Relaxed structures: Pnnm NiSb2(010) on I4/mmm Rb2HgO2(110)

4 cells of NiSb2(010) on 2 of Rb2HgO2(110), with [001] along [1-1-1]; the film is strained by +4.8% and −1.2% in the plane and −1.3% along its normal. The learned potential PET-MAD placed the film on the substrate, for up to three pairs of terminations. DFT then relaxed up to 6 Å on each side of the interface, with the rest of the substrate held and the rest of the film rigid, and the same atoms of each slab alone.

The interface (14 Hg, 16 Ni, 28 O, 28 Rb and 32 Sb atoms), relaxed in r2SCAN+rVV10:
118
Lattice="2.8901 7.1313 0 -8.6702 7.1313 0 0 0 44.8" pbc="T T F"
O -0.006 1.966 6.842
Rb -2.894 2.426 6.766
Rb -0.002 4.703 6.769
O -2.892 5.162 6.843
Hg -2.891 7.129 6.83
Hg 2.889 7.129 6.83
O -2.897 9.097 6.842
Rb -5.784 9.557 6.766
Rb -2.891 11.834 6.769
O -5.782 12.293 6.843
O -5.781 5.163 9.633
O -0.001 5.163 9.633
Hg -5.782 7.131 9.637
Hg -0.002 7.131 9.637
O -5.789 9.1 9.627
O -0.009 9.1 9.627
Rb -0.003 2.396 9.701
Rb -2.892 4.737 9.7
Rb -2.894 9.527 9.701
Rb -5.782 11.868 9.7
Hg 0 0 12.577
O 0 1.984 12.577
Rb -2.89 2.386 12.577
Rb 0 4.745 12.577
O -2.89 5.147 12.577
Hg -2.89 7.131 12.577
O -2.89 9.115 12.577
Rb -5.78 9.518 12.577
Rb -2.89 11.876 12.577
O -5.78 12.279 12.577
Rb 0 2.386 15.467
Rb -2.89 4.745 15.467
O -5.78 5.147 15.467
O 0 5.147 15.467
Hg -5.78 7.131 15.467
Hg 0 7.131 15.467
O -5.78 9.115 15.467
O 0 9.115 15.467
Rb -2.89 9.518 15.467
Rb -5.78 11.876 15.467
Hg 0 0 18.357
O 0 1.984 18.357
Rb -2.89 2.386 18.357
Rb 0 4.745 18.357
O -2.89 5.147 18.357
Hg -2.89 7.131 18.357
O -2.89 9.115 18.357
Rb -5.78 9.518 18.357
Rb -2.89 11.876 18.357
O -5.78 12.279 18.357
O -5.751 5.168 21.128
Rb -2.868 4.634 21.183
O 0.013 5.072 21.196
Rb -2.871 9.455 21.197
Rb -5.779 11.877 21.211
Rb -0.012 2.308 21.34
Hg -0.013 7.042 21.259
Hg -5.747 7.134 21.311
O -0.032 9.004 21.333
O -5.74 9.099 21.474
O -2.874 4.888 23.847
Rb -2.974 11.786 23.841
O -5.612 12.644 23.795
Rb 0.053 4.873 24.065
Hg -2.978 6.717 24.489
Hg -8.506 7.332 24.573
Rb -5.741 9.84 24.627
Rb -0.186 9.504 24.837
O 0.223 2.213 25.078
O -3.071 8.639 25.108
Sb 1.273 6.599 26.974
Sb -0.093 2.832 27.089
Sb -5.092 4.851 27.122
Sb -3.603 8.486 27.163
Ni -0.552 5.209 27.962
Ni -5.557 7.112 28.029
Ni -1.99 1.67 28.11
Ni -4.14 10.713 28.081
Sb -1.221 7.583 28.634
Sb -4.886 13.076 28.571
Sb -2.704 4.057 28.723
Sb -6.292 9.454 28.697
Sb 0.66 4.903 30.13
Sb -0.795 1.358 30.243
Sb -4.403 6.702 30.185
Sb -2.955 10.277 30.211
Ni -2.293 7.932 31.021
Ni -7.358 9.725 31.045
Ni -5.909 13.294 31.013
Ni -3.731 4.382 31.06
Sb -1.58 5.598 31.852
Sb -6.665 7.378 31.86
Sb -0.176 9.166 31.89
Sb -5.227 10.963 31.869
Sb 0.182 2.939 33.274
Sb -4.876 4.722 33.274
Sb 1.627 6.505 33.274
Sb -3.431 8.288 33.274
Ni -1.94 1.692 34.105
Ni -0.495 5.258 34.105
Ni -5.552 7.041 34.105
Ni -4.107 10.606 34.105
Sb -2.6 4.003 34.92
Sb -1.155 7.569 34.92
Sb -6.213 9.352 34.92
Sb -4.768 12.918 34.92
Sb -1.003 1.389 36.522
Sb 0.442 4.954 36.522
Sb -4.616 6.737 36.522
Sb -3.171 10.303 36.522
Ni -3.836 4.369 37.01
Ni -2.391 7.934 37.01
Ni -7.449 9.717 37.01
Ni -6.004 13.283 37.01
Sb -1.969 5.703 38.06
Sb -7.027 7.486 38.06
Sb -0.524 9.269 38.06
Sb -5.582 11.052 38.06

The strained slab of Pnnm NiSb2(010) alone (16 Ni and 32 Sb atoms), relaxed in r2SCAN+rVV10:
48
Lattice="2.8901 7.1313 0 -8.6702 7.1313 0 0 0 24" pbc="T T F"
Sb -0.203 3.043 6.526
Sb -5.26 4.827 6.526
Sb 1.242 6.609 6.526
Sb -3.815 8.392 6.526
Ni -2.065 1.723 7.541
Ni -0.62 5.288 7.541
Ni -5.677 7.072 7.541
Ni -4.232 10.637 7.541
Sb -2.828 4.11 8.054
Sb -1.382 7.676 8.054
Sb -6.44 9.459 8.054
Sb -4.995 13.024 8.054
Sb -0.76 1.35 9.603
Sb 0.685 4.915 9.603
Sb -4.372 6.698 9.603
Sb -2.927 10.264 9.603
Ni -3.731 4.377 10.47
Ni -2.286 7.942 10.47
Ni -7.344 9.725 10.47
Ni -5.899 13.291 10.47
Sb -1.595 5.599 11.291
Sb -6.652 7.382 11.291
Sb -0.15 9.165 11.291
Sb -5.207 10.947 11.291
Sb 0.198 2.945 12.699
Sb -4.859 4.727 12.699
Sb 1.643 6.51 12.699
Sb -3.414 8.293 12.699
Ni -1.923 1.697 13.53
Ni -0.478 5.263 13.53
Ni -5.536 7.046 13.53
Ni -4.091 10.611 13.53
Sb -2.584 4.008 14.344
Sb -1.139 7.574 14.344
Sb -6.197 9.357 14.344
Sb -4.752 12.923 14.344
Sb -0.987 1.394 15.946
Sb 0.458 4.959 15.946
Sb -4.6 6.742 15.946
Sb -3.155 10.308 15.946
Ni -3.82 4.374 16.434
Ni -2.375 7.939 16.434
Ni -7.432 9.722 16.434
Ni -5.987 13.288 16.434
Sb -1.953 5.708 17.485
Sb -7.011 7.491 17.485
Sb -0.508 9.274 17.485
Sb -5.566 11.057 17.485
